Relaxed structures from a DFT study of the Ag vacancy at the intrinsic stacking fault on (111) in Ag (Fm-3m)

They can include metastable forms, forms that only their symmetry keeps from distorting, and reference structures, such as a clean host or a free molecule. Many lattices were held, and may come from another functional. Learned potentials proposed many of the starting structures, and made any amorphous part.

A periodic cell with the fault and a point defect at one site (131 Ag atoms), relaxed in r2SCAN:
131
Lattice="8.7106 -5.0291 0 0 10.0582 0 0 0 26.1051" pbc="T T T"
Ag 5.808 -3.353 2.364
Ag 1.452 -0.838 2.366
Ag 4.356 -0.838 2.364
Ag 7.26 -0.838 2.364
Ag 0 1.676 2.366
Ag 2.904 1.676 2.366
Ag 5.807 1.676 2.364
Ag 1.452 4.191 2.364
Ag 4.355 4.191 2.364
Ag 7.259 4.191 2.364
Ag 0 6.706 2.364
Ag 2.904 6.706 2.364
Ag 7.26 -4.192 4.742
Ag 2.904 -1.675 4.742
Ag 5.808 -1.677 4.737
Ag 1.452 0.838 4.745
Ag 4.355 0.837 4.742
Ag 7.259 0.838 4.737
Ag 0.001 3.353 4.742
Ag 2.902 3.353 4.742
Ag 5.806 3.352 4.737
Ag 1.452 5.869 4.737
Ag 4.355 5.867 4.737
Ag -0.001 8.383 4.742
Ag 4.36 -2.515 7.114
Ag 7.261 -2.516 7.113
Ag 0.001 0.001 7.125
Ag 2.902 0.001 7.125
Ag 5.81 -0.004 7.114
Ag 1.452 2.513 7.125
Ag 4.353 2.513 7.113
Ag 7.254 2.514 7.114
Ag 0.002 5.033 7.114
Ag 2.902 5.033 7.114
Ag 5.804 5.025 7.114
Ag 1.452 7.546 7.113
Ag 5.815 -3.356 9.485
Ag 1.452 -0.816 9.513
Ag 4.35 -0.835 9.489
Ag 7.266 -0.844 9.485
Ag 0.019 1.665 9.513
Ag 2.885 1.665 9.513
Ag 5.799 1.673 9.485
Ag 1.452 4.185 9.489
Ag 4.348 4.185 9.485
Ag 7.264 4.194 9.489
Ag 0.001 6.714 9.485
Ag 2.902 6.714 9.485
Ag 7.292 -4.191 11.851
Ag 5.808 -1.677 11.851
Ag 2.887 -1.648 11.851
Ag 4.323 0.838 11.851
Ag 7.259 0.838 11.851
Ag 0.017 3.324 11.851
Ag 2.887 3.324 11.851
Ag 5.806 3.352 11.851
Ag 1.452 5.868 11.851
Ag 4.355 5.867 11.851
Ag 0.016 8.41 11.851
Ag 5.815 -3.356 14.221
Ag 1.452 -0.819 14.195
Ag 4.349 -0.835 14.219
Ag 7.265 -0.843 14.221
Ag 0.016 1.667 14.195
Ag 2.887 1.667 14.195
Ag 5.8 1.673 14.221
Ag 1.452 4.184 14.219
Ag 4.349 4.186 14.221
Ag 7.265 4.195 14.219
Ag 0.001 6.714 14.221
Ag 2.903 6.714 14.221
Ag 7.261 -4.191 16.595
Ag 2.902 -1.675 16.595
Ag 5.806 -1.676 16.594
Ag 1.452 0.838 16.582
Ag 4.353 0.838 16.595
Ag 7.259 0.838 16.593
Ag 0.001 3.351 16.595
Ag 2.903 3.351 16.595
Ag 5.808 3.353 16.594
Ag 1.452 5.866 16.594
Ag 4.355 5.867 16.593
Ag 0.001 8.383 16.595
Ag 4.354 -2.515 18.969
Ag 7.258 -2.514 18.968
Ag 0.002 0.001 18.967
Ag 2.902 0.001 18.967
Ag 5.807 0.001 18.969
Ag 1.452 2.512 18.967
Ag 4.356 2.515 18.968
Ag 7.26 2.514 18.969
Ag -0.001 5.028 18.969
Ag 2.904 5.028 18.969
Ag 5.808 5.03 18.969
Ag 1.452 7.543 18.968
Ag 5.807 -3.352 21.343
Ag 1.452 -0.839 21.343
Ag 4.355 -0.838 21.342
Ag 7.258 -0.838 21.343
Ag -0.001 1.677 21.343
Ag 2.904 1.677 21.343
Ag 5.808 1.677 21.343
Ag 1.452 4.191 21.342
Ag 4.356 4.191 21.343
Ag 7.259 4.191 21.342
Ag 0 6.705 21.343
Ag 2.904 6.705 21.343
Ag 7.258 -4.191 23.718
Ag 2.904 -1.677 23.718
Ag 5.807 -1.676 23.719
Ag 1.452 0.838 23.717
Ag 4.356 0.838 23.718
Ag 7.259 0.838 23.718
Ag 0 3.353 23.718
Ag 2.904 3.353 23.718
Ag 5.807 3.353 23.719
Ag 1.452 5.867 23.719
Ag 4.355 5.867 23.718
Ag -0.001 8.381 23.718
Ag 4.355 -2.515 26.093
Ag 7.259 -2.515 26.092
Ag 0 0 26.093
Ag 2.903 0 26.093
Ag 5.808 0 26.093
Ag 1.452 2.514 26.093
Ag 4.355 2.515 26.092
Ag 7.259 2.514 26.093
Ag 0 5.029 26.093
Ag 2.904 5.029 26.093
Ag 5.807 5.029 26.093
Ag 1.452 7.544 26.092

A periodic cell with the fault and a point defect at one site (131 Ag atoms), relaxed in r2SCAN:
131
Lattice="8.7106 -5.0291 0 0 10.0582 0 0 0 26.1051" pbc="T T T"
Ag 5.807 -3.353 2.365
Ag 1.451 -0.837 2.371
Ag 4.356 -0.837 2.371
Ag 7.26 -0.839 2.364
Ag 0.001 1.675 2.371
Ag 2.904 1.676 2.374
Ag 5.807 1.675 2.371
Ag 1.453 4.191 2.371
Ag 4.354 4.191 2.371
Ag 7.258 4.19 2.364
Ag 0 6.705 2.365
Ag 2.904 6.707 2.364
Ag 2.904 -1.674 4.74
Ag 5.812 -1.677 4.741
Ag 7.262 0.834 4.741
Ag 0.002 3.352 4.74
Ag 5.805 3.352 4.74
Ag 8.706 3.352 4.741
Ag 1.454 5.872 4.741
Ag 4.353 5.872 4.741
Ag 7.256 5.863 4.741
Ag 1.453 0.839 4.752
Ag 4.354 0.839 4.752
Ag 2.904 3.352 4.752
Ag 4.354 -2.505 7.112
Ag 7.268 -2.518 7.112
Ag 0.004 0.003 7.116
Ag 2.904 0.022 7.139
Ag 5.803 0.003 7.116
Ag 1.471 2.504 7.139
Ag 4.336 2.504 7.139
Ag 7.25 2.511 7.112
Ag 0.008 5.023 7.112
Ag 2.904 5.024 7.116
Ag 5.799 5.023 7.112
Ag 1.453 7.553 7.112
Ag 5.807 -3.353 9.474
Ag 1.469 -0.809 9.475
Ag 4.338 -0.809 9.475
Ag 7.259 -0.838 9.475
Ag 0.034 1.676 9.475
Ag 5.773 1.676 9.475
Ag 1.469 4.162 9.475
Ag 4.338 4.162 9.475
Ag 7.258 4.191 9.475
Ag 0 6.705 9.474
Ag 2.904 6.706 9.475
Ag 7.267 -4.187 11.839
Ag 2.904 -1.67 11.839
Ag 5.8 -1.671 11.839
Ag 1.468 0.848 11.815
Ag 4.339 0.848 11.815
Ag 7.251 0.842 11.839
Ag 0.005 3.35 11.839
Ag 2.904 3.334 11.815
Ag 5.802 3.35 11.839
Ag 1.452 5.858 11.839
Ag 4.355 5.858 11.839
Ag 0.007 8.387 11.839
Ag 5.807 -3.353 14.215
Ag 1.453 -0.837 14.22
Ag 4.354 -0.837 14.22
Ag 7.258 -0.838 14.218
Ag 0.002 1.677 14.22
Ag 2.904 1.676 14.206
Ag 5.805 1.677 14.22
Ag 1.452 4.189 14.22
Ag 4.355 4.189 14.22
Ag 7.26 4.191 14.218
Ag 0 6.705 14.215
Ag 2.904 6.704 14.218
Ag 7.259 -4.19 16.596
Ag 2.904 -1.677 16.598
Ag 5.806 -1.676 16.596
Ag 1.454 0.839 16.596
Ag 4.354 0.839 16.596
Ag 7.258 0.839 16.596
Ag 0 3.353 16.598
Ag 2.904 3.351 16.596
Ag 5.807 3.353 16.598
Ag 1.451 5.867 16.596
Ag 4.356 5.867 16.596
Ag 0.001 8.382 16.596
Ag 4.356 -2.515 18.972
Ag 7.258 -2.514 18.972
Ag 0 0 18.972
Ag 2.904 0 18.973
Ag 5.807 0 18.972
Ag 1.451 2.515 18.973
Ag 4.356 2.515 18.973
Ag 7.26 2.515 18.972
Ag -0.001 5.03 18.972
Ag 2.904 5.029 18.972
Ag 5.808 5.03 18.972
Ag 1.452 7.543 18.972
Ag 5.807 -3.353 21.347
Ag 1.451 -0.839 21.348
Ag 4.356 -0.839 21.348
Ag 7.259 -0.838 21.348
Ag -0.001 1.676 21.348
Ag 2.904 1.676 21.347
Ag 5.808 1.676 21.348
Ag 1.452 4.192 21.348
Ag 4.355 4.192 21.348
Ag 7.259 4.191 21.348
Ag 0 6.705 21.347
Ag 2.904 6.705 21.348
Ag 7.258 -4.191 23.723
Ag 2.904 -1.676 23.722
Ag 5.807 -1.677 23.723
Ag 1.452 0.838 23.722
Ag 4.355 0.838 23.722
Ag 7.26 0.838 23.723
Ag 0 3.353 23.722
Ag 2.904 3.352 23.722
Ag 5.807 3.353 23.722
Ag 1.451 5.868 23.723
Ag 4.356 5.868 23.723
Ag 0 8.381 23.723
Ag 4.356 -2.514 26.098
Ag 7.259 -2.515 26.098
Ag 0 0 26.098
Ag 2.904 0 26.1
Ag 5.807 0 26.098
Ag 1.452 2.515 26.1
Ag 4.355 2.515 26.1
Ag 7.258 2.514 26.098
Ag 0.001 5.029 26.098
Ag 2.904 5.029 26.098
Ag 5.806 5.029 26.098
Ag 1.452 7.544 26.098

A periodic cell with the fault and a point defect at one site (131 Ag atoms), relaxed in r2SCAN:
131
Lattice="8.7106 -5.0291 0 0 10.0582 0 0 0 26.1051" pbc="T T T"
Ag 7.261 -2.514 0
Ag 0 0 0.003
Ag 2.903 -0.002 0
Ag 1.45 2.515 0
Ag 7.258 2.516 0
Ag 5.808 5.028 0
Ag 1.453 7.545 0
Ag 5.809 -3.354 2.369
Ag 1.451 -0.838 2.382
Ag 4.359 -0.842 2.371
Ag 7.261 -0.833 2.371
Ag 0 1.675 2.382
Ag 2.901 1.675 2.369
Ag 5.802 1.676 2.371
Ag 1.45 4.196 2.371
Ag 4.352 4.187 2.371
Ag 7.26 4.191 2.382
Ag 0 6.708 2.369
Ag 2.909 6.705 2.371
Ag 2.899 -1.674 4.744
Ag 5.815 -1.682 4.741
Ag 4.346 0.834 4.741
Ag 7.26 0.848 4.741
Ag 0 3.348 4.744
Ag 2.895 3.347 4.741
Ag 5.811 3.355 4.744
Ag 1.451 5.877 4.741
Ag 4.364 5.863 4.741
Ag 7.278 -4.202 4.769
Ag 1.432 0.827 4.769
Ag 0 8.404 4.769
Ag 4.355 -2.515 7.103
Ag 7.276 -2.544 7.103
Ag 2.87 0 7.103
Ag 5.807 0 7.103
Ag 1.435 2.485 7.103
Ag 4.355 2.514 7.103
Ag 7.276 2.544 7.103
Ag 0 5.029 7.103
Ag 2.904 5.029 7.103
Ag 5.841 5.029 7.103
Ag 1.435 7.573 7.103
Ag 1.432 -0.827 9.437
Ag 0 1.654 9.437
Ag 7.278 4.202 9.437
Ag 5.812 -3.355 9.461
Ag 4.347 -0.834 9.465
Ag 7.26 -0.848 9.465
Ag 2.899 1.674 9.461
Ag 5.815 1.682 9.465
Ag 1.451 4.181 9.465
Ag 4.364 4.195 9.465
Ag 0 6.711 9.461
Ag 2.896 6.711 9.465
Ag 7.26 -4.191 11.829
Ag 2.902 -1.676 11.84
Ag 5.803 -1.675 11.839
Ag 1.451 0.838 11.829
Ag 4.358 0.841 11.839
Ag 7.26 0.834 11.839
Ag 0 3.351 11.84
Ag 2.907 3.354 11.839
Ag 5.808 3.353 11.84
Ag 1.451 5.864 11.839
Ag 4.353 5.87 11.839
Ag 0 8.383 11.829
Ag 5.808 -3.353 14.219
Ag 1.45 -0.837 14.219
Ag 4.354 -0.836 14.222
Ag 7.258 -0.84 14.222
Ag 0 1.675 14.219
Ag 2.903 1.676 14.219
Ag 5.809 1.676 14.222
Ag 1.453 4.189 14.222
Ag 4.357 4.193 14.222
Ag 7.26 4.192 14.219
Ag 0 6.707 14.219
Ag 2.901 6.706 14.222
Ag 7.259 -4.191 16.599
Ag 2.903 -1.676 16.599
Ag 5.806 -1.676 16.599
Ag 1.452 0.838 16.599
Ag 4.356 0.839 16.599
Ag 7.259 0.837 16.599
Ag 0 3.352 16.599
Ag 2.904 3.353 16.599
Ag 5.808 3.353 16.599
Ag 1.451 5.867 16.599
Ag 4.355 5.868 16.599
Ag 0 8.381 16.599
Ag 4.355 -2.514 18.977
Ag 7.259 -2.514 18.976
Ag 0 0 18.974
Ag 2.904 0 18.976
Ag 5.807 0 18.975
Ag 1.452 2.515 18.976
Ag 4.356 2.515 18.977
Ag 7.258 2.514 18.976
Ag 0 5.029 18.977
Ag 2.904 5.029 18.975
Ag 5.806 5.029 18.976
Ag 1.452 7.543 18.976
Ag 5.807 -3.353 21.351
Ag 1.452 -0.838 21.351
Ag 4.356 -0.838 21.352
Ag 7.258 -0.838 21.352
Ag 0 1.676 21.351
Ag 2.903 1.676 21.351
Ag 5.807 1.676 21.352
Ag 1.452 4.191 21.352
Ag 4.355 4.191 21.352
Ag 7.259 4.191 21.351
Ag 0 6.706 21.351
Ag 2.904 6.705 21.352
Ag 7.259 -4.191 23.729
Ag 2.903 -1.676 23.726
Ag 5.808 -1.677 23.727
Ag 1.452 0.838 23.729
Ag 4.355 0.838 23.727
Ag 7.259 0.839 23.727
Ag 0 3.353 23.726
Ag 2.903 3.353 23.727
Ag 5.807 3.353 23.726
Ag 1.452 5.868 23.727
Ag 4.356 5.867 23.727
Ag 0 8.382 23.729
Ag 4.356 -2.515 26.099
Ag 5.807 0 26.099
Ag 4.354 2.514 26.099
Ag 0 5.03 26.099
Ag 2.904 5.029 26.099

A periodic cell with the fault and a point defect at one site (131 Ag atoms), relaxed in r2SCAN:
131
Lattice="8.7106 -5.0291 0 0 10.0582 0 0 0 26.1051" pbc="T T T"
Ag 0.004 0.003 0.001
Ag 2.904 0.023 0.025
Ag 5.803 0.003 0.001
Ag 1.471 2.503 0.025
Ag 4.336 2.503 0.025
Ag 2.904 5.024 0.001
Ag 5.807 -3.353 2.359
Ag 1.469 -0.809 2.359
Ag 4.338 -0.809 2.359
Ag 7.259 -0.838 2.359
Ag 0.034 1.676 2.359
Ag 5.773 1.676 2.359
Ag 1.469 4.161 2.359
Ag 4.338 4.161 2.359
Ag 7.259 4.191 2.359
Ag 0 6.705 2.359
Ag 2.904 6.706 2.359
Ag 7.268 -4.187 4.721
Ag 2.904 -1.671 4.717
Ag 5.799 -1.671 4.721
Ag 1.471 0.849 4.694
Ag 4.336 0.849 4.694
Ag 7.25 0.842 4.721
Ag 2.904 3.331 4.694
Ag 0.004 3.35 4.717
Ag 5.803 3.35 4.717
Ag 1.453 5.858 4.721
Ag 4.354 5.858 4.721
Ag 0.008 8.387 4.721
Ag 7.256 -2.511 7.091
Ag 0.002 0.001 7.093
Ag 2.904 0.001 7.081
Ag 5.805 0.001 7.093
Ag 8.706 0.001 7.091
Ag 1.453 2.514 7.081
Ag 4.354 2.514 7.081
Ag 7.262 2.518 7.091
Ag 2.904 5.027 7.093
Ag 5.812 5.03 7.091
Ag 1.454 7.539 7.091
Ag 4.354 7.539 7.091
Ag 5.807 -3.353 9.468
Ag 1.453 -0.838 9.462
Ag 4.354 -0.838 9.462
Ag 7.258 -0.838 9.469
Ag 0.001 1.678 9.462
Ag 2.904 1.676 9.46
Ag 5.807 1.678 9.462
Ag 1.451 4.19 9.462
Ag 4.356 4.19 9.462
Ag 7.26 4.192 9.469
Ag 0 6.705 9.468
Ag 2.904 6.704 9.469
Ag 7.259 -4.191 11.845
Ag 2.904 -1.676 11.845
Ag 5.807 -1.676 11.845
Ag 1.451 0.838 11.842
Ag 4.356 0.838 11.842
Ag 7.259 0.838 11.845
Ag 0 3.353 11.845
Ag 2.904 3.353 11.842
Ag 5.807 3.353 11.845
Ag 1.452 5.867 11.845
Ag 4.355 5.867 11.845
Ag 0 8.382 11.845
Ag 5.807 -3.353 14.229
Ag 1.451 -0.838 14.229
Ag 4.356 -0.838 14.229
Ag 7.259 -0.838 14.23
Ag 0 1.676 14.229
Ag 2.904 1.676 14.227
Ag 5.807 1.676 14.229
Ag 1.452 4.191 14.229
Ag 4.355 4.191 14.229
Ag 7.259 4.191 14.23
Ag 0 6.705 14.229
Ag 2.904 6.705 14.23
Ag 7.258 -4.191 16.608
Ag 2.904 -1.676 16.607
Ag 5.807 -1.677 16.608
Ag 1.452 0.838 16.608
Ag 4.355 0.838 16.608
Ag 7.259 0.838 16.608
Ag 0 3.353 16.607
Ag 2.904 3.352 16.608
Ag 5.807 3.353 16.607
Ag 1.451 5.868 16.608
Ag 4.356 5.868 16.608
Ag 0 8.381 16.608
Ag 4.355 -2.514 18.984
Ag 7.259 -2.515 18.984
Ag 0 0 18.984
Ag 2.904 0 18.986
Ag 5.807 0 18.984
Ag 1.452 2.515 18.986
Ag 4.355 2.515 18.986
Ag 7.258 2.514 18.984
Ag 0.001 5.029 18.984
Ag 2.904 5.029 18.984
Ag 5.806 5.029 18.984
Ag 1.452 7.544 18.984
Ag 5.807 -3.353 21.356
Ag 1.451 -0.837 21.362
Ag 4.356 -0.837 21.362
Ag 7.26 -0.839 21.356
Ag 0.001 1.675 21.362
Ag 2.904 1.676 21.365
Ag 5.807 1.675 21.362
Ag 1.453 4.191 21.362
Ag 4.354 4.191 21.362
Ag 7.258 4.19 21.356
Ag 0 6.705 21.356
Ag 2.904 6.707 21.356
Ag 2.904 -1.674 23.731
Ag 5.812 -1.677 23.732
Ag 1.453 0.839 23.743
Ag 4.354 0.839 23.743
Ag 7.262 0.834 23.732
Ag 0.002 3.351 23.731
Ag 2.904 3.352 23.743
Ag 5.805 3.351 23.731
Ag 8.706 3.352 23.732
Ag 1.454 5.872 23.732
Ag 4.353 5.872 23.732
Ag 7.256 5.863 23.732
Ag 4.354 -2.505 26.102
Ag 7.268 -2.519 26.102
Ag 7.25 2.511 26.102
Ag 0.008 5.023 26.102
Ag 5.799 5.023 26.102
Ag 1.453 7.553 26.102

A periodic cell with the fault and a point defect at one site (131 Ag atoms), relaxed in r2SCAN:
131
Lattice="8.7106 -5.0291 0 0 10.0582 0 0 0 26.1051" pbc="T T T"
Ag 5.812 -3.355 2.345
Ag 1.433 -0.827 2.322
Ag 4.346 -0.834 2.349
Ag 7.26 -0.848 2.349
Ag 0 1.654 2.322
Ag 2.899 1.674 2.345
Ag 5.815 1.682 2.349
Ag 1.451 4.181 2.349
Ag 4.364 4.195 2.349
Ag 7.278 4.202 2.322
Ag 0 6.711 2.345
Ag 2.896 6.711 2.349
Ag 7.26 -4.191 4.709
Ag 2.902 -1.675 4.72
Ag 5.802 -1.676 4.719
Ag 1.451 0.838 4.709
Ag 4.358 0.842 4.719
Ag 7.261 0.834 4.719
Ag 0 3.35 4.72
Ag 2.908 3.353 4.719
Ag 5.809 3.354 4.72
Ag 1.45 5.863 4.719
Ag 4.352 5.871 4.719
Ag 0 8.383 4.709
Ag 4.354 -2.514 7.096
Ag 7.258 -2.516 7.09
Ag 0 0 7.088
Ag 2.903 0.001 7.09
Ag 5.807 0 7.096
Ag 1.453 2.513 7.09
Ag 4.356 2.515 7.096
Ag 7.26 2.514 7.09
Ag 0 5.028 7.096
Ag 2.904 5.029 7.096
Ag 5.808 5.031 7.09
Ag 1.45 7.543 7.09
Ag 5.807 -3.353 9.469
Ag 1.452 -0.838 9.467
Ag 4.355 -0.838 9.469
Ag 7.259 -0.839 9.469
Ag 0 1.677 9.467
Ag 2.903 1.676 9.469
Ag 5.808 1.677 9.469
Ag 1.452 4.19 9.469
Ag 4.356 4.191 9.469
Ag 7.259 4.191 9.467
Ag 0 6.706 9.469
Ag 2.903 6.706 9.469
Ag 7.259 -4.191 11.849
Ag 2.904 -1.676 11.849
Ag 5.807 -1.676 11.848
Ag 1.452 0.838 11.849
Ag 4.356 0.838 11.848
Ag 7.258 0.838 11.848
Ag 0 3.353 11.849
Ag 2.903 3.353 11.848
Ag 5.807 3.353 11.849
Ag 1.452 5.867 11.848
Ag 4.355 5.867 11.848
Ag 0 8.382 11.849
Ag 5.807 -3.353 14.231
Ag 1.452 -0.838 14.232
Ag 4.356 -0.838 14.233
Ag 7.258 -0.838 14.233
Ag 0 1.676 14.232
Ag 2.904 1.676 14.231
Ag 5.807 1.676 14.233
Ag 1.452 4.191 14.233
Ag 4.355 4.191 14.233
Ag 7.259 4.191 14.232
Ag 0 6.705 14.231
Ag 2.903 6.705 14.233
Ag 7.259 -4.191 16.614
Ag 2.903 -1.676 16.612
Ag 5.808 -1.677 16.612
Ag 1.452 0.838 16.614
Ag 4.355 0.838 16.612
Ag 7.259 0.839 16.612
Ag 0 3.352 16.612
Ag 2.903 3.353 16.612
Ag 5.807 3.353 16.612
Ag 1.452 5.868 16.612
Ag 4.356 5.867 16.612
Ag 0 8.382 16.614
Ag 4.356 -2.515 18.984
Ag 7.26 -2.514 18.991
Ag 0 0 18.993
Ag 2.903 -0.001 18.991
Ag 5.807 0 18.985
Ag 1.45 2.515 18.991
Ag 4.354 2.514 18.984
Ag 7.258 2.516 18.991
Ag 0 5.03 18.984
Ag 2.904 5.029 18.985
Ag 5.808 5.028 18.991
Ag 1.453 7.545 18.991
Ag 5.809 -3.354 21.36
Ag 1.451 -0.838 21.372
Ag 4.358 -0.842 21.361
Ag 7.261 -0.834 21.361
Ag 0 1.675 21.372
Ag 2.902 1.675 21.36
Ag 5.802 1.676 21.361
Ag 1.45 4.195 21.361
Ag 4.352 4.187 21.361
Ag 7.26 4.191 21.372
Ag 0 6.708 21.36
Ag 2.908 6.705 21.361
Ag 2.899 -1.674 23.735
Ag 5.815 -1.682 23.731
Ag 4.346 0.834 23.731
Ag 7.26 0.848 23.731
Ag 0 3.347 23.735
Ag 2.896 3.347 23.731
Ag 5.812 3.355 23.735
Ag 1.451 5.877 23.731
Ag 4.364 5.863 23.731
Ag 7.278 -4.202 23.759
Ag 1.433 0.827 23.759
Ag 0 8.404 23.759
Ag 4.355 -2.515 26.093
Ag 7.276 -2.544 26.093
Ag 2.87 0 26.093
Ag 5.807 0 26.093
Ag 1.435 2.485 26.093
Ag 4.355 2.515 26.093
Ag 7.276 2.544 26.093
Ag 0 5.029 26.093
Ag 2.904 5.029 26.093
Ag 5.841 5.029 26.093
Ag 1.435 7.573 26.093
